Relaxed surfaces of AcAsS (P4mm)

Miller indices refer to the conventional cell with roughly a = 6.0 Å, c = 9.1 Å. A slab's termination, or an adsorbate's site, needn't be the most stable one. Unless it was free, the lattice is the bulk crystal's, which may come from another functional.

A (001) slab (8 Ac, 8 As and 8 S atoms), relaxed in r2SCAN with the first 8 atoms held:
24
Lattice="5.9404 0 0 0 5.9404 0 0 0 31.6566" pbc="T T F"
Ac 2.97 2.97 13.848
Ac 0 0 14.068
S 2.97 0 14.674
S 0 2.97 14.674
S 2.97 2.97 16.983
S 0 0 17.06
Ac 2.97 0 17.728
Ac 0 2.97 17.728
S 0 0 7.87
S 2.97 2.97 7.941
Ac 2.97 0 8.675
Ac 0 2.97 8.675
As 1.255 1.255 11.328
As 4.685 1.255 11.328
As 1.255 4.685 11.328
As 4.685 4.685 11.328
As 1.248 1.248 20.401
As 4.692 1.248 20.401
As 1.248 4.692 20.401
As 4.692 4.692 20.401
Ac 2.97 2.97 22.834
Ac 0 0 23.164
S 2.97 0 23.76
S 0 2.97 23.76

A (110) slab (12 Ac, 12 As and 12 S atoms), relaxed in r2SCAN:
36
Lattice="8.4009 0 0 0 9.0829 0 0 0 28.4014" pbc="T T F"
S 1.967 3.433 7.948
Ac 2.169 6.249 8.226
As 4.085 9.079 8.241
As 5.953 0.042 9.918
Ac 4.101 2.72 9.938
S 4.179 5.675 10.048
As 2.373 9.07 10.048
Ac 0.111 2.634 10.12
S 0.084 5.668 10.073
As 4.231 0.059 11.742
S 6.302 3.38 12.039
Ac 6.328 6.456 12.005
S 2.13 3.347 12.131
Ac 2.136 6.447 12.178
As 0.008 0.033 12.433
As 1.795 0.049 14.201
As 6.617 0.032 14.201
Ac 4.244 2.548 14.201
Ac 8.381 2.771 14.201
S 4.269 5.683 14.201
S 8.384 5.765 14.201
As 0.008 0.033 15.969
Ac 2.136 6.447 16.223
S 2.13 3.347 16.271
S 6.302 3.38 16.362
Ac 6.328 6.456 16.396
As 4.231 0.059 16.659
Ac 0.111 2.634 18.282
S 0.084 5.668 18.328
S 4.179 5.675 18.353
As 2.373 9.07 18.353
As 5.953 0.042 18.483
Ac 4.101 2.72 18.464
Ac 2.169 6.249 20.175
As 4.085 9.079 20.16
S 1.967 3.433 20.454

A (100) slab (16 Ac, 16 As and 16 S atoms), relaxed in r2SCAN with the first 20 atoms held:
48
Lattice="5.9404 0 0 0 18.1658 0 0 0 27.6807" pbc="T T F"
Ac 2.97 2.543 12.127
S 0 3.368 12.127
S 2.97 5.677 12.127
Ac 0 6.423 12.127
Ac 2.97 11.625 12.127
S 0 12.451 12.127
S 2.97 14.76 12.127
Ac 0 15.506 12.127
As 1.257 0.012 13.84
As 4.684 0.012 13.84
As 1.257 9.095 13.84
As 4.684 9.095 13.84
Ac 0 2.763 15.097
S 2.97 3.368 15.097
S 0 5.755 15.097
Ac 2.97 6.423 15.097
Ac 0 11.846 15.097
S 2.97 12.451 15.097
S 0 14.838 15.097
Ac 2.97 15.506 15.097
As 1.235 18.111 8.084
As 4.706 18.111 8.084
S 0 5.877 9.07
S 2.97 12.218 9.093
Ac 0 2.721 9.189
S 2.97 3.505 9.244
S 0 14.572 9.233
Ac 2.97 15.354 9.165
Ac 2.97 6.396 9.414
Ac 0 11.686 9.415
As 1.711 18.081 10.484
As 4.229 18.081 10.484
As 1.424 9.062 11.223
As 4.517 9.062 11.223
As 1.716 0.027 16.313
As 4.224 0.027 16.313
As 1.712 9.143 16.847
As 4.228 9.143 16.847
Ac 2.97 2.831 17.912
Ac 0 15.477 17.888
S 2.97 5.656 18.031
S 0 12.649 18.032
Ac 0 6.444 18.059
Ac 2.97 11.855 18.094
S 0 3.298 18.163
S 2.97 14.972 18.169
As 1.238 9.163 19.258
As 4.703 9.163 19.258

A (201) slab (16 Ac, 16 As and 16 S atoms), relaxed in r2SCAN with the first 24 atoms held:
48
Lattice="5.9404 0 0 0 19.1124 0 0 0 25.4752" pbc="T T F"
Ac 2.97 10.126 10.723
Ac 0 0.779 10.791
S 2.97 1.355 10.98
S 0 10.911 10.98
As 1.257 16.887 11.131
As 4.684 16.887 11.131
As 1.257 7.189 11.565
As 4.684 7.189 11.565
S 0 3.624 11.722
S 2.97 13.106 11.697
Ac 2.97 4.258 11.929
Ac 0 13.815 11.929
Ac 2.97 18.759 13.546
Ac 0 9.413 13.615
S 0 0.432 13.803
S 2.97 9.988 13.803
As 1.257 6.408 13.954
As 4.684 6.408 13.954
As 1.257 15.822 14.388
As 4.684 15.822 14.388
S 2.97 2.627 14.521
S 0 12.257 14.545
Ac 0 3.335 14.752
Ac 2.97 12.891 14.752
S 0 2.257 8.038
Ac 2.97 1.636 8.147
Ac 0 11.2 8.113
S 2.97 11.819 8.122
As 1.152 8.163 8.584
As 4.788 8.163 8.584
As 1.248 17.661 8.763
As 4.692 17.661 8.763
S 2.97 4.416 8.928
S 0 13.996 8.916
Ac 0 5.175 9.125
Ac 2.97 14.674 9.128
Ac 2.97 8.303 16.326
Ac 0 18.109 16.458
S 0 9.127 16.605
S 2.97 18.769 16.582
As 1.245 15.035 16.753
As 4.695 15.035 16.753
As 1.163 5.481 16.915
As 4.777 5.481 16.915
Ac 2.97 2.487 17.372
S 2.97 11.271 17.383
Ac 0 11.865 17.378
S 0 1.802 17.479

A (100) slab (16 Ac, 16 As and 16 S atoms), relaxed in r2SCAN with the first 16 atoms held:
48
Lattice="5.9404 0 0 0 18.1658 0 0 0 27.6807" pbc="T T F"
As 1.257 0.012 12.127
As 4.684 0.012 12.127
As 1.257 9.095 12.127
As 4.684 9.095 12.127
Ac 2.97 2.543 13.84
S 0 3.368 13.84
S 2.97 5.677 13.84
Ac 0 6.423 13.84
Ac 2.97 11.625 13.84
S 0 12.451 13.84
S 2.97 14.76 13.84
Ac 0 15.506 13.84
As 1.257 0.012 15.554
As 4.684 0.012 15.554
As 1.257 9.095 15.554
As 4.684 9.095 15.554
S 0 3.341 7.847
S 2.97 5.682 7.913
Ac 0 6.288 8.125
Ac 2.97 2.711 8.182
As 1.251 0.03 9.625
As 4.689 0.03 9.625
As 1.248 9.069 9.619
As 4.692 9.069 9.619
Ac 0 2.702 10.917
S 2.97 3.424 10.916
S 0 5.716 10.885
Ac 2.97 6.509 10.921
Ac 0 11.878 10.869
S 2.97 12.506 10.928
S 0 14.806 10.899
Ac 2.97 15.47 10.915
Ac 0 2.795 16.812
S 2.97 3.423 16.753
S 0 5.723 16.782
Ac 2.97 6.387 16.766
Ac 0 11.785 16.763
S 2.97 12.507 16.765
S 0 14.799 16.795
Ac 2.97 15.592 16.76
As 1.251 9.113 18.056
As 4.689 9.113 18.056
As 1.248 18.152 18.061
As 4.692 18.152 18.061
Ac 2.97 11.793 19.499
Ac 0 15.371 19.556
S 0 12.424 19.834
S 2.97 14.765 19.768
